Relaxed surfaces of CuFe3Pt4 (P4/mmm)

Miller indices refer to the conventional cell with roughly a = 3.9 Å, c = 7.3 Å. A slab's termination, or an adsorbate's site, needn't be the most stable one. Unless it was free, the lattice is the bulk crystal's, which may come from another functional.

A (112) slab (5 Cu, 15 Fe and 20 Pt atoms, net moment 57.5 μB), relaxed in r2SCAN:
40
Lattice="5.5133 0 0 0 9.1306 0 0 0 23.0337" pbc="T T F"
Fe 2.757 3.09 7.087
Fe 0 7.622 7.116
Cu 2.757 7.611 7.067
Pt 1.381 0.84 7.214
Pt 4.132 0.84 7.214
Fe 0 3.064 7.154
Pt 1.386 5.355 7.157
Pt 4.127 5.355 7.157
Pt 1.381 3.476 9.313
Pt 4.132 3.476 9.313
Cu 0 5.763 9.317
Fe 2.757 5.775 9.272
Pt 1.38 8.029 9.28
Pt 4.133 8.029 9.28
Fe 0 1.165 9.395
Fe 2.757 1.172 9.413
Fe 0 4.137 11.517
Cu 2.757 4.137 11.517
Pt 1.379 6.394 11.475
Pt 4.135 6.394 11.475
Fe 0 8.702 11.517
Fe 2.757 8.702 11.517
Pt 1.379 1.88 11.559
Pt 4.135 1.88 11.559
Fe 0 7.109 13.639
Fe 2.757 7.102 13.62
Cu 0 2.511 13.717
Pt 1.381 4.798 13.72
Pt 4.132 4.798 13.72
Pt 1.38 0.245 13.754
Pt 4.133 0.245 13.754
Fe 2.757 2.499 13.762
Pt 1.381 7.434 15.82
Pt 4.132 7.434 15.82
Fe 0 0.652 15.918
Pt 1.386 2.919 15.877
Pt 4.127 2.919 15.877
Fe 0 5.21 15.879
Fe 2.757 5.184 15.946
Cu 2.757 0.663 15.967

A (113) slab (12 Cu, 36 Fe and 48 Pt atoms, net moment 137.9 μB), relaxed in r2SCAN:
96
Lattice="5.5133 0 0 0 22.0329 0 0 0 25.1472" pbc="T T F"
Cu 0 9.413 7.345
Fe 0 20.513 7.325
Pt 1.391 11.546 7.689
Pt 4.122 11.546 7.689
Pt 1.393 0.539 7.815
Pt 4.12 0.539 7.815
Fe 2.757 2.735 8.002
Fe 0 13.656 8.038
Fe 0 2.668 8.103
Fe 2.757 13.677 8.097
Pt 1.364 15.822 8.519
Pt 4.149 15.822 8.519
Pt 1.379 4.829 8.583
Pt 4.134 4.829 8.583
Cu 0 18.017 8.7
Cu 2.757 6.985 8.81
Fe 2.757 17.963 8.842
Fe 0 6.999 8.863
Pt 1.396 20.128 9.336
Pt 4.117 20.128 9.336
Pt 1.405 9.132 9.425
Pt 4.108 9.132 9.425
Fe 0 11.312 9.859
Fe 2.757 11.326 9.851
Fe 0 0.256 9.972
Fe 2.757 0.253 9.994
Pt 1.385 2.529 10.299
Pt 4.129 2.529 10.299
Pt 1.375 13.582 10.311
Pt 4.139 13.582 10.311
Fe 2.757 4.779 10.745
Fe 0 15.845 10.686
Cu 2.757 15.819 10.714
Cu 0 4.764 10.787
Pt 1.386 6.993 11.135
Pt 4.127 6.993 11.135
Pt 1.375 18.05 11.108
Pt 4.138 18.05 11.108
Fe 0 9.221 11.695
Fe 0 20.257 11.731
Fe 2.757 20.253 11.733
Fe 2.757 9.222 11.761
Pt 1.377 11.513 12.127
Pt 4.137 11.513 12.127
Pt 1.377 0.502 12.206
Pt 4.136 0.502 12.206
Fe 0 2.742 12.569
Cu 2.757 2.742 12.573
Cu 0 13.752 12.574
Fe 2.757 13.752 12.578
Pt 1.379 15.993 12.942
Pt 4.134 15.993 12.942
Pt 1.38 4.981 13.02
Pt 4.133 4.981 13.02
Fe 0 7.273 13.386
Fe 0 18.274 13.414
Fe 2.757 18.27 13.416
Fe 2.757 7.273 13.453
Pt 1.371 9.501 14.012
Pt 4.143 9.501 14.012
Pt 1.381 20.477 14.039
Pt 4.132 20.477 14.039
Cu 0 0.676 14.433
Fe 0 11.715 14.402
Cu 2.757 11.73 14.36
Fe 2.757 0.65 14.461
Pt 1.382 2.913 14.836
Pt 4.131 2.913 14.836
Pt 1.372 13.965 14.848
Pt 4.141 13.965 14.848
Fe 0 16.242 15.153
Fe 2.757 16.238 15.175
Fe 0 5.168 15.297
Fe 2.757 5.183 15.288
Pt 1.352 7.363 15.722
Pt 4.162 7.363 15.722
Pt 1.36 18.399 15.811
Pt 4.153 18.399 15.811
Cu 0 9.509 16.337
Fe 2.757 9.496 16.284
Fe 0 20.565 16.306
Cu 2.757 20.511 16.448
Pt 1.393 0.673 16.628
Pt 4.121 0.673 16.628
Pt 1.377 11.665 16.565
Pt 4.136 11.665 16.565
Fe 0 2.817 17.05
Fe 2.757 13.826 17.044
Fe 2.757 2.839 17.109
Fe 0 13.759 17.145
Pt 1.363 15.955 17.333
Pt 4.15 15.955 17.333
Pt 1.366 4.949 17.458
Pt 4.147 4.949 17.458
Cu 2.757 7.081 17.802
Fe 2.757 18.015 17.822

A (001) slab (2 Cu, 6 Fe and 8 Pt atoms, net moment 23.1 μB), relaxed in r2SCAN with the first 8 atoms held:
16
Lattice="3.8985 0 0 0 3.8985 0 0 0 26.9768" pbc="T T F"
Fe 0 0 10.749
Fe 1.949 1.949 10.749
Pt 1.949 0 12.589
Pt 0 1.949 12.589
Cu 0 0 14.388
Fe 1.949 1.949 14.388
Pt 1.949 0 16.188
Pt 0 1.949 16.188
Cu 0 0 7.148
Fe 1.949 1.949 7.18
Pt 1.949 0 8.887
Pt 0 1.949 8.887
Fe 0 0 18.038
Fe 1.949 1.949 18.066
Pt 1.949 0 19.778
Pt 0 1.949 19.778

A (111) slab (4 Cu, 12 Fe and 16 Pt atoms, net moment 46.4 μB), relaxed in r2SCAN with the first 14 atoms held:
32
Lattice="5.5133 0 0 2.7566 7.7827 0 0 0 24.5317" pbc="T T F"
Pt 1.378 0.218 10.325
Pt 4.135 0.218 10.325
Cu 2.757 5.83 10.977
Fe 5.513 5.83 10.977
Pt 1.378 3.659 11.628
Pt 4.135 3.659 11.628
Fe 2.757 1.45 12.266
Fe 5.513 1.45 12.266
Pt 4.135 7.024 12.903
Pt 6.892 7.024 12.903
Fe 2.757 4.853 13.555
Cu 5.513 4.853 13.555
Pt 1.378 2.682 14.206
Pt 4.135 2.682 14.206
Fe 5.513 3.354 7.424
Pt 1.407 1.24 7.803
Pt 4.106 1.24 7.803
Cu 5.513 6.811 8.331
Fe 2.757 6.859 8.395
Pt 4.12 4.745 9.025
Pt 6.906 4.745 9.025
Fe 2.757 2.525 9.623
Fe 5.513 2.463 9.653
Fe 2.757 0.442 14.821
Fe 5.513 0.379 15.005
Pt 4.128 5.936 15.515
Pt 6.899 5.936 15.515
Fe 5.513 3.863 16.135
Cu 2.757 3.861 16.194
Pt 1.368 1.693 16.737
Pt 4.146 1.693 16.737
Fe 5.513 7.355 17.089
